Relaxed surfaces of Co5Al4Si6 (R-3m)

Miller indices refer to the conventional cell with roughly a = 3.9 Å, c = 47.2 Å. A slab's termination, or an adsorbate's site, needn't be the most stable one. Unless it was free, the lattice is the bulk crystal's, which may come from another functional.

A (0001) slab (4 Al, 5 Co and 6 Si atoms), relaxed in RPBE:
15
Lattice="3.8898 0 0 -1.9449 3.3687 0 0 0 28.3296" pbc="T T F"
Si 0 0 7.204
Co 1.945 1.123 7.732
Al 0 2.246 8.622
Si 1.945 1.123 10.158
Co 0 2.246 11.004
Al 0 0 11.776
Si 0 2.246 13.401
Co 0 0 14.165
Si 1.945 1.123 14.929
Al 0 0 16.553
Co 1.945 1.123 17.326
Si 0 2.246 18.172
Al 1.945 1.123 19.708
Co 0 2.246 20.598
Si 0 0 21.125

A (0001) slab with H added as an adsorbate (12 Al, 15 Co, 1 H and 18 Si atoms), relaxed in RPBE with the first 24 atoms held:
46
Lattice="0 6.7374 0 -5.8348 3.3687 0 0 0 28.3296" pbc="T T F"
Si 0 0 5.954
Si -1.945 3.369 5.954
Si -3.89 6.737 5.954
Co -1.945 1.123 6.482
Co -3.89 4.492 6.482
Co 0 4.492 6.482
Al -3.89 2.246 7.372
Al 0 2.246 7.372
Al -1.945 5.614 7.372
Si -1.945 1.123 8.908
Si -3.89 4.492 8.908
Si 0 4.492 8.908
Co -3.89 2.246 9.754
Co 0 2.246 9.754
Co -1.945 5.614 9.754
Al 0 0 10.526
Al -1.945 3.369 10.526
Al -3.89 6.737 10.526
Si -3.89 2.246 12.151
Si 0 2.246 12.151
Si -1.945 5.614 12.151
Co 0 0 12.915
Co -1.945 3.369 12.915
Co -3.89 6.737 12.915
Si -3.891 4.49 13.696
Si 0 4.491 13.694
Si -1.944 7.859 13.696
Al -1.949 3.361 15.301
Al -3.886 6.73 15.301
Al 0 6.727 15.295
Co -3.897 4.483 16.083
Co 0 4.484 16.08
Co -1.938 7.852 16.083
Si 0 2.248 16.969
Si -1.945 5.604 16.968
Si -3.89 8.973 16.968
Al -1.931 1.124 18.47
Al 0 4.447 18.471
Al -3.904 4.493 18.47
Co -1.938 5.611 19.374
Co -3.897 8.979 19.374
Co 0 2.234 19.472
Si -1.976 3.373 19.917
Si -3.859 6.742 19.917
Si 0 6.722 19.964
H 0 1.47 20.895

A (0001) slab with H added as an adsorbate (12 Al, 15 Co, 1 H and 18 Si atoms), relaxed in RPBE with the first 24 atoms held:
46
Lattice="0 6.7374 0 -5.8348 3.3687 0 0 0 28.3296" pbc="T T F"
Si 0 0 5.954
Si -1.945 3.369 5.954
Si -3.89 6.737 5.954
Co -1.945 1.123 6.482
Co -3.89 4.492 6.482
Co 0 4.492 6.482
Al -3.89 2.246 7.372
Al 0 2.246 7.372
Al -1.945 5.614 7.372
Si -1.945 1.123 8.908
Si -3.89 4.492 8.908
Si 0 4.492 8.908
Co -3.89 2.246 9.754
Co 0 2.246 9.754
Co -1.945 5.614 9.754
Al 0 0 10.526
Al -1.945 3.369 10.526
Al -3.89 6.737 10.526
Si -3.89 2.246 12.151
Si 0 2.246 12.151
Si -1.945 5.614 12.151
Co 0 0 12.915
Co -1.945 3.369 12.915
Co -3.89 6.737 12.915
Si -1.947 1.124 13.7
Si -3.888 4.493 13.7
Si 0 4.49 13.7
Al 0 0 15.274
Al -1.945 3.369 15.301
Al -3.89 6.737 15.301
Co -1.928 1.113 16.101
Co -3.906 4.482 16.101
Co 0 4.511 16.101
Si -3.871 2.235 16.943
Si 0 2.267 16.943
Si -1.963 5.604 16.943
Al -1.905 1.1 18.49
Al -3.93 4.469 18.49
Al 0 4.538 18.49
Co -3.856 2.226 19.326
Co 0 2.285 19.326
Co -1.979 5.595 19.326
Si -1.945 3.369 19.843
Si -3.89 6.737 19.843
Si 0 0 20.006
H 0 0 21.517

A (0001) slab with S added as an adsorbate (12 Al, 15 Co, 1 S and 18 Si atoms), relaxed in RPBE with the first 24 atoms held:
46
Lattice="0 6.7374 0 -5.8348 3.3687 0 0 0 28.3296" pbc="T T F"
Si 0 0 5.954
Si -1.945 3.369 5.954
Si -3.89 6.737 5.954
Co -1.945 1.123 6.482
Co -3.89 4.492 6.482
Co 0 4.492 6.482
Al -3.89 2.246 7.372
Al 0 2.246 7.372
Al -1.945 5.614 7.372
Si -1.945 1.123 8.908
Si -3.89 4.492 8.908
Si 0 4.492 8.908
Co -3.89 2.246 9.754
Co 0 2.246 9.754
Co -1.945 5.614 9.754
Al 0 0 10.526
Al -1.945 3.369 10.526
Al -3.89 6.737 10.526
Si -3.89 2.246 12.151
Si 0 2.246 12.151
Si -1.945 5.614 12.151
Co 0 0 12.915
Co -1.945 3.369 12.915
Co -3.89 6.737 12.915
Si -1.942 1.125 13.713
Si -3.893 4.493 13.713
Si 0 4.491 13.709
Al -1.977 3.384 15.295
Al 0 6.717 15.285
Al -3.858 6.753 15.295
Co -1.921 1.129 16.136
Co -3.914 4.498 16.136
Co 0 4.488 16.11
Si 0 2.262 16.764
Si -1.94 5.603 16.944
Si -3.894 8.972 16.944
Al -1.775 1.208 18.532
Al 0 4.366 18.512
Al -4.06 4.577 18.532
Co -3.874 2.259 19.277
Co -1.96 5.628 19.277
Si -2.031 3.443 19.898
Si -3.803 6.812 19.898
Co 0 2.334 19.988
Si 0 6.628 20.042
S 0 1.094 21.792

A (0001) slab with S added as an adsorbate (12 Al, 15 Co, 1 S and 18 Si atoms), relaxed in RPBE with the first 24 atoms held:
46
Lattice="0 6.7374 0 -5.8348 3.3687 0 0 0 28.3296" pbc="T T F"
Si 0 0 5.954
Si -1.945 3.369 5.954
Si -3.89 6.737 5.954
Co -1.945 1.123 6.482
Co -3.89 4.492 6.482
Co 0 4.492 6.482
Al -3.89 2.246 7.372
Al 0 2.246 7.372
Al -1.945 5.614 7.372
Si -1.945 1.123 8.908
Si -3.89 4.492 8.908
Si 0 4.492 8.908
Co -3.89 2.246 9.754
Co 0 2.246 9.754
Co -1.945 5.614 9.754
Al 0 0 10.526
Al -1.945 3.369 10.526
Al -3.89 6.737 10.526
Si -3.89 2.246 12.151
Si 0 2.246 12.151
Si -1.945 5.614 12.151
Co 0 0 12.915
Co -1.945 3.369 12.915
Co -3.89 6.737 12.915
Si -1.943 1.122 13.686
Si -3.892 4.495 13.714
Si -0.004 4.492 13.714
Al -5.8 3.348 15.3
Al -1.971 3.366 15.299
Al -3.9 6.761 15.299
Co -1.918 1.107 16.049
Co -3.891 4.523 16.133
Co -0.028 4.477 16.133
Si -3.895 2.249 16.893
Si -5.831 5.608 16.927
Si -1.938 5.614 16.927
Al -1.921 1.109 18.389
Al -0.085 4.427 18.523
Al -3.877 4.597 18.523
Co -3.832 2.212 19.223
Co -0.126 2.187 19.648
Co -1.957 5.753 19.648
Si -5.62 3.245 19.864
Si -2.041 3.431 19.929
Si -3.991 6.789 19.929
S -1.05 0.606 21.362

A (0001) slab with S added as an adsorbate (12 Al, 15 Co, 1 S and 18 Si atoms), relaxed in RPBE with the first 24 atoms held:
46
Lattice="0 6.7374 0 -5.8348 3.3687 0 0 0 28.3296" pbc="T T F"
Si 0 0 5.954
Si -1.945 3.369 5.954
Si -3.89 6.737 5.954
Co -1.945 1.123 6.482
Co -3.89 4.492 6.482
Co 0 4.492 6.482
Al -3.89 2.246 7.372
Al 0 2.246 7.372
Al -1.945 5.614 7.372
Si -1.945 1.123 8.908
Si -3.89 4.492 8.908
Si 0 4.492 8.908
Co -3.89 2.246 9.754
Co 0 2.246 9.754
Co -1.945 5.614 9.754
Al 0 0 10.526
Al -1.945 3.369 10.526
Al -3.89 6.737 10.526
Si -3.89 2.246 12.151
Si 0 2.246 12.151
Si -1.945 5.614 12.151
Co 0 0 12.915
Co -1.945 3.369 12.915
Co -3.89 6.737 12.915
Si -3.887 4.49 13.69
Si 0 4.495 13.69
Si -1.948 7.859 13.69
Al 0 0.061 15.296
Al -1.892 3.338 15.296
Al -3.943 6.707 15.296
Co -3.829 4.456 16.085
Co 0 4.562 16.085
Co -2.006 7.825 16.085
Si 0 2.246 16.882
Si -3.89 2.246 16.995
Si -1.945 5.614 16.995
Al -3.852 4.47 18.478
Al 0 4.535 18.478
Al -1.982 7.839 18.478
Co 0 2.246 19.139
Co -3.89 2.246 19.508
Co -1.945 5.614 19.508
Si 0 0.088 20.037
Si -1.869 3.325 20.037
Si -3.966 6.693 20.037
S 0 2.246 21.404

A (0001) slab (12 Al, 15 Co and 18 Si atoms), relaxed in RPBE with the first 24 atoms held:
45
Lattice="0 6.7374 0 -5.8348 3.3687 0 0 0 28.3296" pbc="T T F"
Si 0 0 5.954
Si -1.945 3.369 5.954
Si -3.89 6.737 5.954
Co -1.945 1.123 6.482
Co -3.89 4.492 6.482
Co 0 4.492 6.482
Al -3.89 2.246 7.372
Al 0 2.246 7.372
Al -1.945 5.614 7.372
Si -1.945 1.123 8.908
Si -3.89 4.492 8.908
Si 0 4.492 8.908
Co -3.89 2.246 9.754
Co 0 2.246 9.754
Co -1.945 5.614 9.754
Al 0 0 10.526
Al -1.945 3.369 10.526
Al -3.89 6.737 10.526
Si -3.89 2.246 12.151
Si 0 2.246 12.151
Si -1.945 5.614 12.151
Co 0 0 12.915
Co -1.945 3.369 12.915
Co -3.89 6.737 12.915
Si -1.945 1.123 13.692
Si -3.89 4.492 13.692
Si 0 4.491 13.691
Al -1.951 3.371 15.292
Al -3.884 6.74 15.292
Al 0 6.73 15.292
Co -1.94 1.125 16.094
Co -3.895 4.494 16.094
Co 0 4.484 16.092
Si 0 2.245 16.96
Si -1.945 5.613 16.963
Si -3.89 8.982 16.963
Al -3.89 4.49 18.481
Al 0 4.49 18.478
Al -1.945 7.859 18.481
Co 0 2.245 19.379
Co -1.944 5.613 19.378
Co -3.891 8.981 19.378
Si 0 0.001 19.928
Si -1.945 3.367 19.928
Si -3.889 6.736 19.928
